Relaxed surfaces of BaZrP2O8 (C2/m)

Miller indices refer to the conventional cell with roughly a = 8.6 Å, b = 5.3 Å, c = 7.9 Å, beta = 93.2°. A slab's termination, or an adsorbate's site, needn't be the most stable one. Unless it was free, the lattice is the bulk crystal's, which may come from another functional.

A (001) slab (4 Ba, 32 O, 8 P and 4 Zr atoms), relaxed in r2SCAN+rVV10 with the first 22 atoms held:
48
Lattice="5.3291 0 0 0 8.4307 0 0 0 31.5107" pbc="T T F"
O 2.665 2.553 12.442
O 0 6.769 12.442
O 1.409 0.615 13.344
O 3.92 0.615 13.344
O 1.256 4.831 13.344
O 4.073 4.831 13.344
P 2.665 1.501 13.559
P 0 5.717 13.559
O 2.665 2.065 14.96
O 0 6.28 14.96
Ba 0 0.546 15.755
Ba 2.665 4.761 15.755
O 0 3.243 16.551
O 2.665 7.458 16.551
P 0 3.806 17.952
P 2.665 8.021 17.952
O 1.409 0.477 18.166
O 3.92 0.477 18.166
O 1.256 4.692 18.166
O 4.073 4.692 18.166
O 0 2.754 19.068
O 2.665 6.97 19.068
Ba 0 0.066 8.183
O 2.665 7.39 8.491
O 0 2.451 8.8
P 2.665 7.58 10.006
P 0 3.188 10.132
O 1.242 4.072 10.307
O 4.087 4.072 10.307
O 1.399 8.411 10.342
O 3.93 8.411 10.342
O 2.665 6.366 10.911
O 0 2.194 11.312
Zr 2.665 4.464 11.734
Zr 0 0.286 11.9
Zr 2.665 5.021 19.611
Zr 0 0.844 19.776
O 2.665 3.114 20.198
O 0 7.372 20.6
O 1.422 1.235 21.203
O 3.907 1.235 21.203
O 1.265 5.327 21.168
O 4.064 5.327 21.168
P 2.665 2.12 21.379
P 0 6.158 21.504
O 2.665 2.856 22.711
O 0 6.348 23.02
Ba 2.665 5.242 23.328

A (001) slab (6 Ba, 48 O, 12 P and 6 Zr atoms), relaxed in r2SCAN+rVV10 with the first 30 atoms held:
72
Lattice="5.3291 0 0 0 8.4307 0 0 0 39.366" pbc="T T F"
O 2.665 2.065 14.96
O 0 6.28 14.96
Ba 0 0.546 15.755
Ba 2.665 4.761 15.755
O 0 3.243 16.551
O 2.665 7.458 16.551
P 0 3.806 17.952
P 2.665 8.021 17.952
O 1.409 0.477 18.166
O 3.92 0.477 18.166
O 1.256 4.692 18.166
O 4.073 4.692 18.166
O 0 2.754 19.068
O 2.665 6.97 19.068
Zr 0 0.819 19.683
Zr 2.665 5.034 19.683
O 2.665 3.099 20.298
O 0 7.315 20.298
O 1.409 1.161 21.2
O 3.92 1.161 21.2
O 1.256 5.377 21.2
O 4.073 5.377 21.2
P 2.665 2.048 21.414
P 0 6.263 21.414
O 2.665 2.611 22.815
O 0 6.826 22.815
Ba 0 1.092 23.611
Ba 2.665 5.308 23.611
O 0 3.789 24.406
O 2.665 8.004 24.406
Ba 0 0.022 8.211
O 2.665 7.407 8.515
O 0 2.405 8.811
P 2.665 7.587 10.032
P 0 3.16 10.131
O 1.242 4.05 10.287
O 4.087 4.05 10.287
O 1.399 8.409 10.379
O 3.93 8.409 10.379
O 2.665 6.352 10.909
O 0 2.192 11.333
Zr 2.665 4.449 11.706
Zr 0 0.285 11.943
O 2.665 2.53 12.435
O 0 6.764 12.437
O 1.272 4.843 13.308
O 4.057 4.843 13.308
O 1.423 0.592 13.391
O 3.906 0.592 13.391
P 2.665 1.509 13.568
P 0 5.697 13.551
P 2.665 0.157 25.815
P 0 4.345 25.798
O 1.241 5.262 25.975
O 4.088 5.262 25.975
O 1.393 1.011 26.058
O 3.936 1.011 26.058
O 0 3.324 26.931
O 2.665 7.52 26.929
Zr 2.665 5.569 27.423
Zr 0 1.405 27.66
O 2.665 3.662 28.033
O 0 7.932 28.457
O 1.266 5.876 28.987
O 4.063 5.876 28.987
O 1.422 1.804 29.079
O 3.907 1.804 29.079
P 2.665 2.693 29.235
P 0 6.698 29.334
O 2.665 3.448 30.555
O 0 6.878 30.851
Ba 2.665 5.832 31.155
